Relaxed structures: amorphous SiO2/HfO2 with an oxide layer of 75% Yb and 25% Ca

Each slab has the added oxide between SiO2 below and HfO2 above. Learned potentials melted, quenched and relaxed it. DFT then relaxed only its middle, for up to 12 steps.

A slab (Ca2Hf24O107Si24Yb6), relaxed in r2SCAN:
163
Lattice="10.5 0 0 0 10.5 0 0 0 28" pbc="T T F"
O 0.076 7.246 5.013
O 2.615 6.814 5.189
O 7.717 6.801 5.542
O 3.907 4.44 5.593
O 5.443 2.107 5.679
O 6.523 4.466 5.73
O 1.752 9.341 5.654
O 3.986 0.092 5.839
O 5.176 6.732 5.831
Si 1.427 7.761 5.764
Si 9.23 7.217 5.942
Si 3.738 6.014 6.021
O 6.92 10.473 6.025
O 9.103 8.836 6.127
Si 5.208 3.607 6.156
Si 6.545 5.991 6.298
Si 5.449 0.635 6.359
Si 2.524 10.424 6.586
O 1.488 1.186 6.812
Si 8.323 10.082 6.795
O 9.348 0.839 6.997
O 10.342 3.313 7.026
O 9.539 5.99 6.986
O 1.266 7.563 7.381
Si 0.108 1.765 7.507
O 3.376 6.123 7.606
O 5.057 3.62 7.773
Si 10.142 4.735 7.806
O 6.45 5.825 7.948
O 5.37 0.556 7.978
O 2.964 9.984 8.105
O 7.96 9.428 8.222
O 1.083 5.178 8.417
Si 2.001 6.512 8.377
Si 5.653 4.68 8.836
Si 4.172 0.146 8.984
O 0.148 1.587 9.13
O 9.199 4.396 9.052
Si 6.725 10.037 9.2
O 5.254 9.362 9.46
O 2.48 7.221 9.713
O 6.763 3.955 9.788
O 4.442 5.117 9.827
O 4.046 1.271 10.049
O 7.114 0.729 10.121
Si 8.161 4.671 10.225
O 7.954 6.236 10.484
Si 0.187 1.019 10.669
O 10.434 9.932 10.769
O 1.638 1.256 11.302
O 2.66 3.626 11.301
Si 3.839 4.734 11.3
Si 2.636 7.469 11.303
O 6.314 7.899 11.527
Yb 5.593 1.556 11.554
O 8.668 4.097 11.639
O 9.587 1.707 11.655
O 1.132 7.816 11.715
Si 7.716 7.158 11.806
O 3.731 8.521 11.824
O 8.943 8.189 11.855
O 3.081 6.034 11.968
Si 10.409 8.848 11.989
O 5.083 4.209 12.149
Si 2.422 2.295 12.264
O 5.661 10.26 12.435
Si 5.256 8.735 12.491
Si 8.77 2.75 12.561
O 3.831 1.793 12.867
O 7.214 2.37 12.92
O 7.598 6.321 13.193
O 1.484 2.684 13.51
O 0.131 9.435 13.488
Ca 0.729 4.873 13.624
Yb 6.405 4.531 13.652
O 9.375 3.195 13.984
O -0.001 6.844 14.005
O 5.343 8.083 13.968
Si 0.097 8.252 14.711
Yb 0.284 1.669 15.073
Yb 3.902 1.727 15.091
O 5.598 3.216 15.109
Ca 3.518 7.044 15.082
Yb 7.197 7.414 15.116
Yb 7.172 1.689 15.21
O 2.21 5.103 15.209
O 5.733 5.773 15.246
O 2.107 0.616 15.306
O 8.966 0.627 15.284
O 5.535 0.397 15.383
O 9.214 8.498 15.551
O 1.391 8.468 15.685
O 0.187 3.171 16.731
O 3.672 3.32 16.79
O 7.49 3.419 16.835
O 7.741 6.102 16.846
O 3.911 8.667 16.841
Hf 5.419 4.485 16.856
O 7.053 8.707 16.855
Hf 2.162 9.942 16.974
Hf 8.881 9.975 17.018
O 0.269 0.358 17.114
Hf 2.039 4.684 17.109
O 0.254 5.814 17.106
O 3.8 5.884 17.111
O 3.793 0.724 17.176
O 7.255 0.737 17.194
Hf 5.483 9.998 17.323
Hf 9.108 4.614 17.405
O 9.21 8.384 18.345
O 1.928 8.393 18.42
Hf 0.307 1.906 18.537
O 5.532 3.177 18.515
Hf 3.823 7.325 18.511
Hf 7.279 7.274 18.485
Hf 3.721 2.125 18.589
Hf 7.316 2.146 18.615
O 1.957 3.174 18.64
Hf 0.333 7.193 18.575
O 9.112 3.2 18.832
O 5.707 5.9 18.801
O 5.534 8.441 18.791
O 2.036 0.655 18.964
O 5.542 0.692 19.029
O 9.034 0.666 18.96
O 2.069 5.906 18.976
O 9.017 5.882 19.032
O 0.311 1.812 20.636
O 3.802 1.812 20.635
O 7.308 1.808 20.633
O 0.314 7.06 20.617
O 3.797 7.06 20.618
O 7.307 7.054 20.615
O 0.309 4.53 20.828
O 3.809 4.531 20.829
O 7.309 4.526 20.819
O 0.312 9.784 20.819
O 3.808 9.785 20.819
O 7.309 9.78 20.812
Hf 2.059 0.404 21.116
Hf 5.56 0.398 21.111
Hf 9.061 0.398 21.112
Hf 2.059 5.648 21.107
Hf 5.56 5.642 21.102
Hf 9.059 5.641 21.102
Hf 0.309 3.061 22.223
Hf 3.809 3.061 22.222
Hf 7.309 3.059 22.219
Hf 0.311 8.308 22.203
Hf 3.807 8.309 22.204
Hf 7.31 8.306 22.198
O 2.058 1.765 22.598
O 5.559 1.762 22.589
O 9.059 1.76 22.591
O 2.059 4.21 22.642
O 5.562 4.207 22.641
O 9.056 4.206 22.64
O 2.058 7.015 22.582
O 5.557 7.013 22.569
O 9.06 7.01 22.57
O 2.059 9.458 22.635
O 5.561 9.454 22.63
O 9.058 9.451 22.628

A slab (Ca2Hf24O107Si24Yb6), relaxed in r2SCAN:
163
Lattice="10.5 0 0 0 10.5 0 0 0 29" pbc="T T F"
O 3.287 2.171 5.319
O 3.533 9.895 5.263
O 1.272 0.677 5.352
O 3.229 7.18 5.612
O 9.991 2.781 5.706
O 2.45 4.68 5.83
Si 2.821 0.724 5.866
O 5.011 3.895 6.007
O 9.232 0.253 6.055
Si 0.002 1.269 6.113
O 7.404 2.807 6.162
Si 3.462 3.5 6.226
Si 3.416 8.642 6.293
Si 2.376 6.126 6.524
Si 8.826 3.444 6.634
O 8.62 5.064 6.733
O 0.836 6.633 6.686
Si 6.089 3.212 7.01
O 1.993 8.897 7.089
O 4.726 8.61 7.227
O 7.237 9.408 7.181
O 6.768 6.92 7.426
Si 8.752 9.887 7.355
O 3.221 0.674 7.472
O 9.786 8.64 7.527
Si 0.744 7.982 7.616
O 0.48 1.343 7.673
O 5.498 1.942 7.832
O 3.233 3.182 7.825
Si 7.53 5.58 7.848
Si 6.188 8.374 7.844
O 3.021 6.167 8.039
O 6.457 4.384 8.061
O 9.069 2.975 8.176
Si 3.953 1.817 8.374
O 8.807 0.345 8.674
Si 9.789 1.639 8.733
O 1.121 7.55 9.153
O 8.296 5.702 9.279
Si 2.519 6.775 9.475
O 6.173 8.381 9.458
O 3.655 1.694 9.932
O 3.667 7.757 10.034
O 10.427 2.072 10.13
O 2.273 5.646 10.646
Si 4.996 8.503 10.566
Si 8.035 5.032 10.714
O 4.82 10.07 10.781
O 7.378 3.526 10.957
Si 3.746 0.696 11.222
Yb 0.69 3.505 11.44
O 2.337 10.329 11.413
O 7.062 6.037 11.521
O 9.358 4.678 11.594
O 5.402 7.876 12.017
O 4.503 5.396 12.136
O 10.128 0.127 12.162
Si 2.877 5.667 12.226
Si 8.206 3.237 12.358
Si 5.775 6.349 12.411
Si 1.228 0.384 12.47
O 4.245 1.474 12.504
O 7.643 1.535 12.622
O 1.532 1.946 12.625
O 9.673 2.62 12.885
O 2.061 4.474 12.895
O 2.66 7.06 12.967
Si 9.162 1.031 13.113
O 7.639 4.053 13.629
Yb 5.796 1.119 13.843
O 1.469 10.168 13.916
O 6.218 6.209 14.011
Yb 2.818 8.593 14.249
O 4.663 9.775 14.376
O 9.134 0.493 14.597
Ca 2.286 2.886 14.572
Si 7.602 5.362 14.556
O 8.96 6.174 14.575
O 5.541 2.984 14.696
O 1.042 8.124 15.515
Yb 0.188 10.114 15.74
Yb 0.125 6.266 15.832
O 6.483 0.595 15.902
Si 4.908 3.034 16.147
O 1.31 4.551 16.079
O 7.116 5.066 16.101
O 6.685 8.083 16.142
O 1.232 1.41 16.157
O 3.87 1.76 16.203
O 4.043 4.451 16.213
Yb 5.252 6.333 16.178
O 3.771 8.007 16.155
Hf 5.339 9.597 16.195
O 5.888 3.098 17.494
Hf 2.449 1.129 17.626
O 9.229 9.678 17.564
Hf 2.389 4.757 17.684
O 9.125 6.358 17.658
O 3.909 10.036 17.735
Ca 7.605 1.135 17.759
O 1.282 6.584 17.791
Hf 7.866 8.123 17.82
O 1.381 9.779 17.752
O 8.806 3.094 17.877
O 3.799 6.298 17.913
Hf 2.56 8.149 18.01
Hf 7.594 4.662 18.104
O 6.494 6.573 18.236
O 3.069 2.967 18.264
O 6.467 9.419 18.371
O 0.835 1.357 19.018
O 0.812 4.504 19.106
Hf 10.367 9.95 19.291
O 6.06 1.318 19.444
Hf 4.81 2.895 19.375
Hf 10.085 2.881 19.401
Hf 10.354 6.423 19.363
Hf 4.973 6.194 19.508
Hf 4.986 10.164 19.477
O 6.154 4.488 19.554
O 0.964 8.19 19.613
O 8.849 8.101 19.742
O 3.883 8.172 19.721
O 8.861 4.794 19.848
O 3.574 1.108 19.869
O 8.993 1.074 19.863
O 3.651 4.718 19.916
O 4.822 2.919 21.491
O 10.074 2.913 21.507
O 4.823 6.42 21.487
O 10.074 6.415 21.507
O 4.821 9.921 21.49
O 10.072 9.912 21.504
O 2.296 2.919 21.689
O 7.548 2.921 21.695
O 2.294 6.418 21.684
O 7.55 6.423 21.696
O 2.294 9.916 21.685
O 7.546 9.925 21.697
Hf 3.413 1.168 21.971
Hf 8.665 1.171 21.991
Hf 3.413 4.67 21.971
Hf 8.665 4.671 21.991
Hf 3.412 8.168 21.969
Hf 8.664 8.174 21.99
Hf 0.834 2.915 23.086
Hf 6.074 2.922 23.078
Hf 0.832 6.416 23.086
Hf 6.074 6.423 23.076
Hf 0.832 9.914 23.084
Hf 6.073 9.924 23.079
O 4.783 1.175 23.447
O 4.782 4.676 23.445
O 4.782 8.173 23.443
O 1.984 1.165 23.503
O 7.225 1.175 23.513
O 10.042 1.165 23.46
O 1.98 4.67 23.503
O 7.222 4.673 23.508
O 10.037 4.664 23.464
O 1.981 8.163 23.503
O 7.222 8.175 23.509
O 10.037 8.172 23.463

A slab (Ca2Hf24O107Si24Yb6), relaxed in r2SCAN:
163
Lattice="10.5 0 0 0 10.5 0 0 0 29" pbc="T T F"
O 6.418 1.572 5.29
O 6.151 4.342 5.316
O 4.098 6.416 5.291
O 1.29 6.825 5.335
O 9.166 7.465 5.435
O 8.534 3.008 5.463
O 7.341 9.453 5.597
O 0.769 2.7 5.862
Si 6.956 3.012 5.859
O 10.021 4.987 5.925
Si 5.498 5.743 5.923
O 6.619 6.899 5.867
O 4.811 10.078 5.855
Si 6.309 0.128 6.049
Si 2.75 7.057 6.03
Si 10.364 6.546 6.065
Si 7.791 7.989 6.15
O 2.642 0.963 6.32
Si 9.867 3.431 6.27
O 2.774 8.665 6.261
Si 3.431 10.082 6.684
Si 2.055 2.389 6.818
O 3.116 3.634 6.838
O 5.06 5.32 7.43
O 2.64 6.227 7.424
O 6.863 2.955 7.492
O 6.517 0.387 7.634
O 10.346 6.828 7.676
O 9.66 3.035 7.845
Si 3.524 4.917 7.783
O 8.091 8.083 7.757
O 3.594 10.123 8.29
O 1.585 2.335 8.376
Si 6.589 1.735 8.52
Si 9.029 7.041 8.596
O 8.13 5.674 8.77
Si 0.042 2.102 8.949
O 5.054 2.104 9.049
O 10.239 0.404 9.083
O 3.55 4.473 9.32
O 1.596 9.133 9.685
O 7.511 1.566 9.837
O 9.616 8.115 9.756
Si 3.109 9.681 9.767
Si 4.628 3.418 9.909
O 6.008 6.722 9.868
Si 7.013 5.465 9.969
Si 0.03 9.524 9.998
O 6.085 4.15 10.066
O 4.035 8.436 10.295
O 10.36 2.714 10.376
O 3.276 0.381 10.853
Si 5.359 7.767 10.898
O 6.532 8.864 11.166
O 3.924 2.958 11.288
Si 7.168 1.569 11.419
O 7.825 5.463 11.387
O 10.452 9.848 11.594
O 5.661 1.189 11.703
Si 4.047 1.421 11.845
O 7.763 2.881 12.142
O 7.987 0.346 12.187
Ca 10.186 1.645 12.166
O 4.992 6.987 12.306
Si 8.288 4.388 12.514
Si 7.248 9.418 12.493
O 9.852 4.344 12.773
O 8.136 8.325 13.282
O 3.625 1.308 13.359
Hf 3.227 6.646 13.406
Ca 10.46 8.75 13.517
O 5.965 9.649 13.518
O 2.024 5.178 13.73
O 2.198 8.215 13.785
O 0.946 2.176 13.883
O 7.481 4.924 13.883
Yb 6.51 7.043 14.251
Hf 0.521 4.065 14.436
O 4.374 6.936 14.942
O 8.93 3.015 14.958
Yb 2.519 1.57 15.081
Si 5.859 9.998 15.083
Si 8.143 4.69 15.475
O 9.69 5.227 15.529
O 6.733 0.721 15.673
O 4.399 10.358 15.688
Yb 3.023 8.583 15.847
O 6.355 8.632 15.839
O 9.602 0.16 16.033
O 7.257 6.097 16
O 1.66 3.337 16.081
O 1.733 10.34 16.122
Hf 8.399 1.662 16.242
O 1.555 7.247 16.455
O 7.321 3.689 16.609
Yb 6.197 7.213 17.581
Hf 0.432 10.486 17.589
Yb 5.556 0.029 17.788
O 9.772 1.948 17.834
O 4.346 8.559 17.756
O 4.583 2.042 17.868
O 9.806 8.687 17.904
Yb 0.863 3.451 17.983
O 5.136 5.23 18.019
Hf 0.748 7.216 18.143
Hf 6.074 3.433 18.177
O 10.361 5.361 18.192
O 7.195 1.519 18.258
O 1.726 1.383 18.569
O 1.672 9.122 18.704
O 6.932 9.176 18.655
O 7.727 6.746 18.999
O 2.506 3.818 19.241
O 2.409 6.723 19.23
Hf 3.373 1.954 19.469
O 7.589 3.771 19.453
Hf 3.811 5.327 19.541
Hf 3.413 8.598 19.495
Hf 8.608 8.653 19.48
Hf 8.717 1.944 19.553
Hf 8.949 5.316 19.575
O 4.348 0.037 19.79
O 9.55 0.064 19.878
O 4.883 3.494 20.039
O 10.04 3.458 20.046
O 4.796 7.09 20.065
O 10.005 7.1 20.091
O 3.528 1.795 21.649
O 3.528 5.297 21.649
O 3.528 8.795 21.649
O 8.777 1.795 21.652
O 8.777 5.295 21.651
O 8.778 8.793 21.651
O 6.057 1.794 21.847
O 0.805 5.291 21.85
O 6.057 5.293 21.846
O 0.806 8.792 21.848
O 6.056 8.794 21.846
O 0.805 1.792 21.851
Hf 4.945 0.045 22.133
Hf 10.195 0.04 22.136
Hf 4.944 3.545 22.132
Hf 10.193 3.541 22.137
Hf 4.944 7.044 22.131
Hf 10.193 7.041 22.137
Hf 2.281 1.791 23.236
Hf 7.53 1.792 23.237
Hf 2.281 5.291 23.236
Hf 7.53 5.293 23.237
Hf 2.282 8.79 23.235
Hf 7.529 8.793 23.236
O 3.578 0.043 23.606
O 8.827 0.042 23.609
O 3.576 3.543 23.605
O 8.826 3.545 23.61
O 3.577 7.044 23.608
O 8.827 7.044 23.611
O 1.136 0.04 23.662
O 6.385 0.044 23.658
O 1.136 3.542 23.664
O 6.385 3.545 23.66
O 1.137 7.041 23.661
O 6.386 7.044 23.658

A slab (Ca2Hf24O107Si24Yb6), relaxed in r2SCAN:
163
Lattice="10.5 0 0 0 10.5 0 0 0 29" pbc="T T F"
O 2.559 4.74 5.282
O 4.433 6.752 5.295
O 5.259 4.156 5.351
O 10.474 4.151 5.619
Si 4.066 5.213 5.729
O 2.59 8.597 5.728
O 5.955 1.586 5.836
O 5.133 9.379 5.791
O 7.864 3.404 6.029
O 10.284 9.016 6.006
Si 4.122 8.143 6.134
Si 6.244 3.152 6.216
Si 1.242 4.993 6.233
O 0.971 6.608 6.264
O 7.634 10.082 6.293
Si 6.064 0.06 6.45
Si 1.165 8.214 6.436
Si 9.262 3.897 6.693
Si 8.955 9.348 6.932
O 3.843 5.244 7.328
O 9.126 5.378 7.335
O 8.441 7.936 7.506
O 4.256 7.725 7.733
O 5.896 3.523 7.761
O 1.379 4.453 7.785
O 5.434 0.229 7.949
O 9.848 2.943 7.908
O 1.408 8.662 7.969
O 6.817 6.023 8.109
O 9.446 10.3 8.146
Si 8.358 6.497 8.185
Si 3.867 6.323 8.522
Si 6.134 4.733 8.823
Si 0.545 3.571 8.882
O 2.646 6.755 9.443
Si 5.738 0.092 9.494
O 7.261 0.762 9.517
Si 1.733 8.117 9.503
Si 8.744 0.065 9.643
O 1.485 2.535 9.649
O 4.848 5.485 9.557
O 8.713 6.446 9.737
O 4.254 0.598 9.954
O 6.934 3.944 9.986
O 0.103 4.707 9.95
O 5.928 9.136 10.229
O 0.453 7.481 10.251
Si 10.074 6.131 10.544
O 2.479 9.211 10.46
O 8.493 9.186 10.467
O 9.611 0.98 10.669
Si 3.298 10.483 11.098
Si 1.73 2.558 11.262
Si 6.772 3.176 11.392
Si 7.132 8.927 11.361
O 5.814 1.861 11.474
O 2.23 1.08 11.61
O 2.508 3.829 11.874
O 0.266 2.794 11.99
O 8.211 2.794 12.005
Si 9.474 1.758 12.113
O 9.885 5.87 12.113
O 7.198 7.569 12.157
O 6.092 4.223 12.421
Ca 4.065 5.34 12.44
O 6.918 10.187 12.414
O 4.301 10.318 12.386
Si 5.67 0.704 12.661
Yb 0.864 4.55 13.276
O 2.236 6.389 13.342
O 9.532 1.104 13.551
Yb 8.594 6.894 13.629
O 5.781 1.482 14.061
Hf 6.354 3.862 14.38
O 1.25 2.951 14.646
O 7.201 5.628 14.583
O 4.479 4.154 14.68
O 10.465 6.113 14.661
Si 1.546 6.737 14.771
O 8.635 8.468 15.021
O 7.718 2.695 15.382
Yb 10.019 1.97 15.483
O 1.267 8.155 15.477
O 2.019 5.466 15.726
Yb 2.969 3.096 15.802
O 5.161 9.419 15.911
Yb 6.614 0.72 15.991
O 9.671 4.026 16.179
Ca 6.601 7.405 16.229
Hf 10.077 9.126 16.315
O 0.569 0.47 16.578
O 3.551 1.02 16.61
O 8.454 0.025 16.843
Hf 0.181 5.546 16.855
Si 4.155 10.053 17.023
O 9.536 7.197 17.124
Hf 7.84 3.744 17.23
O 6.516 5.257 17.192
O 6.186 2.361 17.265
O 2.138 3.113 17.745
O 2.911 9.275 17.795
O 9.069 2.335 18.133
O 1.819 5.956 18.18
O 5.391 10.446 18.157
O 5.64 7.502 18.322
Yb 1.937 1.012 18.352
O 10.243 9.184 18.395
O 9.353 5.116 18.461
Hf 9.027 0.291 18.883
O 4.524 3.914 18.996
Hf 5.834 5.542 19.075
Hf 9.198 7.447 19.136
Hf 5.619 2.169 19.157
O 7.148 3.791 19.293
Hf 2.518 4.448 19.27
Hf 2.474 7.76 19.267
O 7.873 9.026 19.299
Hf 5.79 9.044 19.566
O 0.226 1.106 19.722
Hf 9.396 3.561 19.745
O 7.344 1.14 19.814
O 3.853 1.412 19.754
O 3.774 6.205 19.756
O 0.752 3.766 19.884
O 7.5 6.474 19.854
O 0.523 7.172 19.897
O 3.933 8.716 20.114
O 2.206 5.057 21.401
O 5.707 5.058 21.402
O 9.209 5.057 21.4
O 2.208 10.306 21.403
O 5.706 10.307 21.403
O 9.209 10.307 21.403
O 2.207 2.332 21.595
O 5.707 2.333 21.597
O 9.205 2.333 21.595
O 2.206 7.584 21.593
O 5.707 7.584 21.596
O 9.207 7.583 21.595
Hf 0.455 1.218 21.885
Hf 3.957 1.217 21.886
Hf 7.456 1.218 21.886
Hf 0.456 6.468 21.884
Hf 3.956 6.469 21.884
Hf 7.456 6.469 21.884
Hf 2.207 3.804 22.984
Hf 5.707 3.804 22.985
Hf 9.207 3.804 22.985
Hf 2.207 9.053 22.985
Hf 5.708 9.054 22.986
Hf 9.208 9.054 22.986
O 0.456 2.657 23.408
O 3.957 2.657 23.411
O 7.456 2.656 23.413
O 0.456 5.098 23.358
O 3.956 5.098 23.358
O 7.459 5.097 23.358
O 0.457 7.906 23.409
O 3.956 7.906 23.41
O 7.457 7.905 23.412
O 0.458 10.348 23.36
O 3.957 10.348 23.361
O 7.457 10.346 23.36

A slab (Ca2Hf24O107Si24Yb6), relaxed in r2SCAN:
163
Lattice="10.5 0 0 0 10.5 0 0 0 29" pbc="T T F"
O 8.712 0.802 5.354
O 3.571 0.845 5.521
O 0.924 1.578 5.468
O 3.072 6.178 5.51
O 9.361 3.34 5.596
O 2.744 3.464 5.61
O 8.337 8.736 5.795
O 6.132 10.405 5.752
Si 9.87 1.815 5.933
O 0.664 5.128 5.917
Si 2.43 1.911 6.038
O 8.807 6.131 6.005
O 4.128 8.732 5.98
Si 7.721 10.218 6.097
Si 2.249 4.91 6.158
Si 9.651 4.77 6.34
Si 4.583 10.281 6.279
Si 3.612 7.319 6.566
Si 8.448 7.494 6.836
O 4.711 6.505 7.444
O 9.931 1.533 7.537
O 7.008 7.413 7.529
O 2.352 7.602 7.575
O 2.51 1.845 7.665
O 7.852 10.403 7.71
O 2.392 4.998 7.783
O 4.439 0.126 7.882
O 9.295 4.494 7.912
O 9.434 7.773 8.114
O 7.606 2.42 8.206
O 6.715 4.896 8.294
Si 6.062 6.389 8.304
Si 8.604 1.15 8.391
Si 2.115 6.365 8.614
Si 3.667 1.329 8.683
Si 7.96 3.932 8.665
O 4.771 2.489 9.059
O 0.646 6.13 9.22
Si 10.06 7.27 9.466
O 9.166 0.75 9.8
O 3.161 6.604 9.82
O 2.9 0.697 9.947
O 6.212 7.065 9.851
O 0.368 8.491 10.15
O 8.168 3.716 10.31
O 8.777 6.764 10.286
Si 4.62 3.045 10.668
Si 7.466 7.616 10.747
O 4.633 4.69 10.792
O 7.868 9.236 10.837
Si 8.753 0.088 11.201
Si 3.656 5.948 11.207
O 6.017 2.621 11.354
O 3.384 2.605 11.64
Si 7.588 2.881 11.625
Si 0.517 8.863 11.707
Yb 2.073 0.936 11.8
O 10.272 10.329 11.832
O 8.144 1.371 11.951
O 2.422 5.665 12.203
O 4.584 6.915 12.163
O 2.032 9.153 12.164
O 7.444 7.18 12.333
O 10.217 7.748 12.549
O 7.774 3.737 12.995
Ca 6.002 5.272 13.189
Si 8.73 7.759 13.26
Yb 3.058 7.623 13.424
O 1.083 2.131 13.482
O 8.406 9.267 13.642
Ca 2.576 3.927 13.693
O 4.825 3.428 14.094
O 6.551 1.208 14.359
O 8.865 6.69 14.419
O 1.196 10.298 14.623
Si 0.491 1.282 14.745
Si 5.244 2.065 14.836
O 3.156 6.027 14.818
O 9.351 1.358 14.949
O 3.918 1.182 15.097
Yb 7.997 3.147 15.061
O 3.764 8.788 15.05
Yb 7.771 10.245 15.321
O 6.548 5.096 15.444
Hf 2.816 10.229 15.847
O 7.049 8.218 16.005
Hf 7.913 6.387 16.085
O 1.107 1.743 16.211
O 9.081 4.643 16.155
Si 2.409 6.224 16.228
O 6.029 2.552 16.273
O 1.451 4.914 16.322
O 1.516 7.582 16.441
Yb 5.321 4.58 17.188
O 3.65 6.268 17.386
O 6.858 10.442 17.451
Hf 10.466 4.694 17.631
O 9.328 6.819 17.613
Yb 5.68 8.476 17.605
O 1.641 9.983 17.597
O 4.236 10.241 17.619
O 9.293 2.666 17.682
O 3.984 2.861 17.705
O 9.622 9.988 17.728
O 6.679 6.234 17.947
Hf 0.353 1.292 18.033
Hf 0.415 8.246 18.038
Hf 5.589 1.493 18.106
O 1.097 3.306 18.568
O 6.476 3.435 18.572
O 1.088 6.148 18.685
Hf 2.981 10.01 19.248
Hf 8.178 10.091 19.188
Hf 2.896 2.933 19.312
Hf 8.202 2.901 19.322
Hf 2.914 6.603 19.333
Hf 8.147 6.739 19.288
O 7.03 8.447 19.255
O 1.797 1.144 19.46
O 1.764 8.384 19.505
O 7.005 1.216 19.566
O 9.117 4.81 19.553
O 4.253 8.221 19.606
O 3.846 4.786 19.728
O 9.519 8.269 19.749
O 9.539 1.22 19.778
O 4.291 1.277 19.762
O 3.05 3.012 21.392
O 8.305 3.03 21.391
O 3.056 6.501 21.398
O 8.308 6.53 21.39
O 3.049 10.025 21.401
O 8.302 10.019 21.399
O 0.327 3.023 21.593
O 5.579 3.021 21.579
O 0.335 6.524 21.59
O 5.581 6.518 21.581
O 0.328 10.021 21.606
O 5.574 10.022 21.595
Hf 4.458 1.273 21.882
Hf 9.716 1.273 21.884
Hf 4.459 4.768 21.876
Hf 9.715 4.776 21.877
Hf 4.466 8.267 21.879
Hf 9.715 8.271 21.889
Hf 1.799 3.019 22.98
Hf 7.043 3.026 22.972
Hf 1.798 6.515 22.983
Hf 7.049 6.521 22.972
Hf 1.8 10.019 22.989
Hf 7.046 10.023 22.98
O 8.335 1.28 23.346
O 8.335 4.78 23.343
O 3.091 8.263 23.346
O 0.648 1.274 23.414
O 3.089 1.272 23.358
O 5.896 1.278 23.405
O 0.645 4.774 23.41
O 3.088 4.759 23.352
O 5.894 4.772 23.401
O 0.65 8.266 23.419
O 5.899 8.269 23.403
O 8.338 8.272 23.355

A slab (Ca2Hf24O107Si24Yb6), relaxed in r2SCAN:
163
Lattice="10.5 0 0 0 10.5 0 0 0 29" pbc="T T F"
O 4.519 5.859 5.212
O 4.384 8.617 5.314
O 6.736 7.377 5.351
O 4.951 3.143 5.547
O 5.227 0.574 5.749
O 8.844 5.83 5.69
Si 5.155 7.275 5.735
O 8.979 3.137 5.888
O 2.621 10.382 6.001
O 0.638 4.596 6.146
Si 4.517 4.554 6.203
Si 4.161 9.939 6.22
Si 8.043 7.101 6.286
O 9.036 8.365 6.348
O 8.569 0.456 6.395
Si 9.541 4.578 6.405
O 1.422 2.11 6.456
Si 5.426 1.963 6.564
Si 8.461 1.982 6.91
O 3.075 4.313 6.897
Si 1.598 0.597 7.037
Si 1.624 3.633 7.01
O 6.899 2.22 7.129
Si 9.264 9.726 7.185
O 0.322 10.137 7.229
O 5.689 4.797 7.31
O 5.017 7.252 7.362
O 7.51 6.721 7.784
O 4.508 1.939 7.918
O 4.37 9.854 7.86
O 9.303 4.631 8.039
Si 6.006 6.187 8.082
O 9.339 2.092 8.292
O 2.257 0.732 8.515
O 1.1 3.578 8.563
Si 3.866 0.668 8.701
O 8.564 9.489 8.652
Si 10.008 3.449 8.924
O 5.768 6.163 9.672
Si 9.275 9.484 10.133
O 4.321 0.641 10.222
O 10.422 8.242 10.243
O 9.726 3.479 10.509
O 9.764 0.368 10.644
O 9.174 5.991 11.111
Si 4.993 6.163 11.092
O 3.896 7.406 11.156
O 4.253 4.793 11.368
Si 9.572 7.511 11.429
O 8.389 8.672 11.384
Si 3.563 0.696 11.637
Si 9.945 4.67 11.634
O 2.518 1.9 11.777
O 1 4.779 11.857
O 2.835 9.758 11.895
Ca 0.206 1.671 11.977
O 6.021 6.494 12.335
Si 3.481 8.363 12.379
Yb 2.805 3.949 12.49
O 4.753 0.775 12.749
O 9.172 4.07 12.935
O 10.204 7.498 12.945
O 4.791 8.56 13.345
O 2.362 7.683 13.362
Si 5.844 7.348 13.701
O 9.513 0.867 13.883
Si 0.892 7.796 14.043
O 0.95 2.576 14.087
Si 4.514 1.305 14.241
O 4.2 2.915 14.177
O 7.287 7.804 14.293
Yb 8.757 9.437 14.255
Si 8.646 4.259 14.448
O 2.501 4.706 14.475
O 7.069 4.544 14.566
O 0.349 9.16 14.683
Si 10.223 1.863 14.941
O 5.208 6.579 15.013
O 3.183 0.863 15.096
O 5.732 1.138 15.28
O 9.022 2.926 15.301
O 9.275 5.516 15.286
O 1.092 6.825 15.32
Hf 2.398 2.93 15.483
Yb 3.243 6.111 15.738
Yb 5.918 3.256 15.846
Yb 7.313 6.354 16.072
O 0.524 1.385 16.274
O 8.479 9.62 16.3
O 4.075 4.259 16.523
O 0.97 3.949 16.672
Hf 0.151 5.773 16.802
Ca 0.399 9.654 16.948
Yb 4.135 0.345 17.056
O 7.191 4.427 17.224
O 9.126 7.088 17.441
O 2.792 2.135 17.495
O 1.951 6.447 17.647
O 2.681 9.334 17.603
O 6.404 7.461 17.732
O 5.479 2.287 17.831
O 5.946 10.238 17.9
Hf 7.602 9.211 18.03
O 9.355 2.148 18.23
Hf 0.927 2.592 18.298
Hf 3.979 3.574 18.507
O 9.981 5.077 18.71
Hf 8.273 3.884 18.759
O 9.536 9.223 18.893
O 0.996 0.404 19.004
O 2.137 4.182 19.133
O 4.403 5.473 19.122
O 4.038 0.239 19.438
Hf 5.883 1.19 19.536
Hf 2.447 6.163 19.546
Hf 5.959 6.693 19.525
Hf 9.325 7.032 19.481
Hf 2.538 9.62 19.514
O 7.645 0.173 19.584
Hf 9.55 0.75 19.72
O 7.583 5.565 19.654
O 0.791 7.525 19.991
O 3.82 7.829 19.988
O 7.54 7.998 20.029
O 7.4 2.681 20.067
O 0.313 2.496 20.178
O 4.416 2.658 20.155
O 2.334 1.268 21.71
O 5.827 1.266 21.711
O 9.321 1.266 21.712
O 2.331 6.524 21.685
O 5.824 6.52 21.689
O 9.322 6.521 21.686
O 2.331 3.795 21.895
O 5.826 3.792 21.905
O 9.327 3.792 21.9
O 5.836 9.049 21.886
O 9.331 9.05 21.884
O 2.333 9.051 21.883
Hf 0.579 2.68 22.192
Hf 4.078 2.677 22.197
Hf 7.576 2.678 22.198
Hf 0.582 7.935 22.163
Hf 4.082 7.932 22.165
Hf 7.581 7.931 22.167
Hf 2.334 0.011 23.287
Hf 5.833 0.01 23.29
Hf 9.331 0.01 23.289
Hf 2.33 5.273 23.274
Hf 5.827 5.273 23.281
Hf 9.328 5.272 23.276
O 0.578 6.564 23.635
O 4.076 6.564 23.642
O 7.576 6.565 23.644
O 0.58 1.306 23.662
O 4.08 1.304 23.671
O 7.576 1.307 23.673
O 0.581 4.125 23.71
O 4.075 4.122 23.717
O 7.578 4.125 23.716
O 0.583 9.362 23.701
O 4.084 9.361 23.701
O 7.585 9.361 23.706
